Relaxed surfaces of CaCu3Al2 (Cmmm)

Miller indices refer to the conventional cell with roughly a = 5.3 Å, b = 8.9 Å, c = 4.1 Å. A slab's termination, or an adsorbate's site, needn't be the most stable one. Unless it was free, the lattice is the bulk crystal's, which may come from another functional.

A (110) slab with NH added as an adsorbate (Al8Ca4Cu12HN), relaxed in r2SCAN with the first 12 atoms held:
26
Lattice="4.0994 5.1834 0 -4.0994 5.1834 0 0 0 22.5677" pbc="T T F"
Cu 0 0.026 6.546
Cu 0 5.209 6.546
Al -2.05 3.877 6.89
Al 2.05 3.877 6.89
Cu -2.05 6.439 7.112
Cu 2.05 6.439 7.112
Cu 0 2.594 7.563
Cu 0 7.777 7.563
Ca 0 0 9.274
Al -2.05 2.592 9.274
Al 2.05 2.592 9.274
Ca 0 5.183 9.274
Cu -0.002 2.567 10.882
Cu 0.002 7.75 10.882
Cu -2.05 3.907 11.443
Cu 2.05 3.86 11.424
Al -2.05 6.496 11.635
Al 2.05 6.469 11.553
Cu -0.004 5.154 12.272
Cu 0.004 10.337 12.272
Al 2.049 4.88 13.669
Al -2.049 4.961 13.757
Ca -0.151 2.526 13.966
Ca 0.15 7.71 13.967
N -2.051 3.523 14.888
H -2.047 3.728 15.887

A (110) slab with NH added as an adsorbate (Al8Ca4Cu12HN), relaxed in r2SCAN with the first 12 atoms held:
26
Lattice="4.0994 5.1834 0 -4.0994 5.1834 0 0 0 22.5677" pbc="T T F"
Cu 0 0.026 6.546
Cu 0 5.209 6.546
Al -2.05 3.877 6.89
Al 2.05 3.877 6.89
Cu -2.05 6.439 7.112
Cu 2.05 6.439 7.112
Cu 0 2.594 7.563
Cu 0 7.777 7.563
Ca 0 0 9.274
Al -2.05 2.592 9.274
Al 2.05 2.592 9.274
Ca 0 5.183 9.274
Cu 0.005 2.583 10.86
Cu -0.005 7.767 10.86
Al 2.05 6.402 11.439
Cu -2.049 3.812 11.543
Al -2.05 6.471 11.535
Cu 2.05 3.839 11.611
Cu -0.005 5.084 12.267
Cu 0.006 10.266 12.266
Al -2.05 5.119 13.723
Al 2.051 5.082 13.81
Ca -0.158 2.444 13.939
Ca 0.156 7.626 13.94
N 2.048 6.589 14.863
H 2.052 6.43 15.87

A (110) slab with NH2 added as an adsorbate (Al8Ca4Cu12H2N), relaxed in r2SCAN with the first 12 atoms held:
27
Lattice="4.0994 5.1834 0 -4.0994 5.1834 0 0 0 22.5677" pbc="T T F"
Cu 0 0.026 6.546
Cu 0 5.209 6.546
Al -2.05 3.877 6.89
Al 2.05 3.877 6.89
Cu -2.05 6.439 7.112
Cu 2.05 6.439 7.112
Cu 0 2.594 7.563
Cu 0 7.777 7.563
Ca 0 0 9.274
Al -2.05 2.592 9.274
Al 2.05 2.592 9.274
Ca 0 5.183 9.274
Cu 0 2.572 10.841
Cu -0.004 7.732 10.794
Cu -2.067 3.845 11.519
Cu 2.059 3.85 11.488
Al -2.063 6.465 11.555
Al 2.061 6.453 11.568
Cu -0.012 5.116 12.254
Cu 0.007 10.301 12.335
Al -2.044 5.061 13.728
Ca 0.003 7.694 13.729
Al 2.017 4.991 13.754
Ca -0.105 2.527 13.874
N -1.645 3.958 15.243
H -0.929 4.407 15.814
H -2.386 3.726 15.899

A (110) slab with NH2 added as an adsorbate (Al8Ca4Cu12H2N), relaxed in r2SCAN with the first 12 atoms held:
27
Lattice="4.0994 5.1834 0 -4.0994 5.1834 0 0 0 22.5677" pbc="T T F"
Cu 0 0.026 6.546
Cu 0 5.209 6.546
Al -2.05 3.877 6.89
Al 2.05 3.877 6.89
Cu -2.05 6.439 7.112
Cu 2.05 6.439 7.112
Cu 0 2.594 7.563
Cu 0 7.777 7.563
Ca 0 0 9.274
Al -2.05 2.592 9.274
Al 2.05 2.592 9.274
Ca 0 5.183 9.274
Cu 0.003 2.551 10.837
Cu -0.002 7.735 10.837
Cu 2.05 3.83 11.538
Cu -2.049 3.867 11.479
Al -2.049 6.445 11.531
Al 2.05 6.477 11.581
Cu -0.009 5.143 12.284
Cu 0.011 10.326 12.285
Al -2.048 4.932 13.744
Ca 0.053 2.552 13.831
Al 2.051 5.051 13.76
Ca -0.049 7.737 13.831
N -2.046 3.51 15.054
H 2.051 7.663 15.073
H -2.044 3.813 16.022

A (110) slab with NH2 added as an adsorbate (Al8Ca4Cu12H2N), relaxed in r2SCAN with the first 12 atoms held:
27
Lattice="4.0994 5.1834 0 -4.0994 5.1834 0 0 0 22.5677" pbc="T T F"
Cu 0 0.026 6.546
Cu 0 5.209 6.546
Al -2.05 3.877 6.89
Al 2.05 3.877 6.89
Cu -2.05 6.439 7.112
Cu 2.05 6.439 7.112
Cu 0 2.594 7.563
Cu 0 7.777 7.563
Ca 0 0 9.274
Al -2.05 2.592 9.274
Al 2.05 2.592 9.274
Ca 0 5.183 9.274
Cu -0.005 2.589 10.815
Cu 0.005 7.772 10.815
Cu -2.05 3.841 11.521
Al -2.05 6.426 11.478
Al 2.05 6.447 11.538
Cu 2.05 3.823 11.566
Cu -0.002 5.113 12.304
Cu 0.002 10.297 12.304
Al -2.05 4.989 13.734
Ca 0.156 2.509 13.808
Al 2.05 5.155 13.786
Ca -0.156 7.692 13.808
N -2.05 6.314 15.156
H -2.843 6.188 15.786
H -1.256 6.188 15.786

A (110) slab with NH added as an adsorbate (Al8Ca4Cu12HN), relaxed in HSE06+D4 with the first 12 atoms held:
26
Lattice="4.0994 5.1834 0 -4.0994 5.1834 0 0 0 22.5677" pbc="T T F"
Cu 0 0.026 6.546
Cu 0 5.209 6.546
Al -2.05 3.877 6.89
Al 2.05 3.877 6.89
Cu -2.05 6.439 7.112
Cu 2.05 6.439 7.112
Cu 0 2.594 7.563
Cu 0 7.777 7.563
Ca 0 0 9.274
Al -2.05 2.592 9.274
Al 2.05 2.592 9.274
Ca 0 5.183 9.274
Cu -0.001 2.562 10.863
Cu 0.001 7.746 10.863
Cu -2.05 3.936 11.441
Cu 2.05 3.904 11.406
Al -2.05 6.507 11.598
Al 2.05 6.505 11.563
Cu 0.006 0.045 12.262
Cu -0.006 5.228 12.261
Al 2.05 4.948 13.656
Al -2.049 5.04 13.768
Ca -0.16 2.584 13.974
Ca 0.161 7.768 13.974
N -2.049 3.591 14.877
H -2.05 3.798 15.873

A (110) slab with NH2 added as an adsorbate (Al8Ca4Cu12H2N), relaxed in HSE06+D4 with the first 12 atoms held:
27
Lattice="4.0994 5.1834 0 -4.0994 5.1834 0 0 0 22.5677" pbc="T T F"
Cu 0 0.026 6.546
Cu 0 5.209 6.546
Al -2.05 3.877 6.89
Al 2.05 3.877 6.89
Cu -2.05 6.439 7.112
Cu 2.05 6.439 7.112
Cu 0 2.594 7.563
Cu 0 7.777 7.563
Ca 0 0 9.274
Al -2.05 2.592 9.274
Al 2.05 2.592 9.274
Ca 0 5.183 9.274
Cu -0.004 2.596 10.781
Cu 0.004 7.779 10.781
Cu -2.05 3.872 11.518
Cu 2.05 3.866 11.546
Al -2.05 6.465 11.481
Al 2.05 6.476 11.528
Cu -0.004 5.174 12.277
Cu 0.004 10.358 12.277
Al -2.05 5.047 13.733
Ca 0.154 2.568 13.807
Al 2.05 5.212 13.766
Ca -0.154 7.752 13.807
N -2.05 6.39 15.141
H -2.84 6.251 15.77
H -1.26 6.251 15.77

A (110) slab with NH2 added as an adsorbate (Al8Ca4Cu12H2N), relaxed in HSE06+D4 with the first 12 atoms held:
27
Lattice="4.0994 5.1834 0 -4.0994 5.1834 0 0 0 22.5677" pbc="T T F"
Cu 0 0.026 6.546
Cu 0 5.209 6.546
Al -2.05 3.877 6.89
Al 2.05 3.877 6.89
Cu -2.05 6.439 7.112
Cu 2.05 6.439 7.112
Cu 0 2.594 7.563
Cu 0 7.777 7.563
Ca 0 0 9.274
Al -2.05 2.592 9.274
Al 2.05 2.592 9.274
Ca 0 5.183 9.274
Cu -0.003 2.557 10.818
Cu -0.004 7.719 10.767
Cu -2.07 3.866 11.512
Cu 2.055 3.871 11.48
Al -2.069 6.478 11.533
Al 2.063 6.475 11.558
Cu -0.014 5.172 12.222
Cu 0.006 10.353 12.315
Al 2.01 5.048 13.734
Al -2.043 5.087 13.734
Ca -0.036 7.73 13.729
Ca -0.076 2.559 13.882
N -1.567 3.982 15.23
H -0.891 4.481 15.804
H -2.29 3.686 15.878
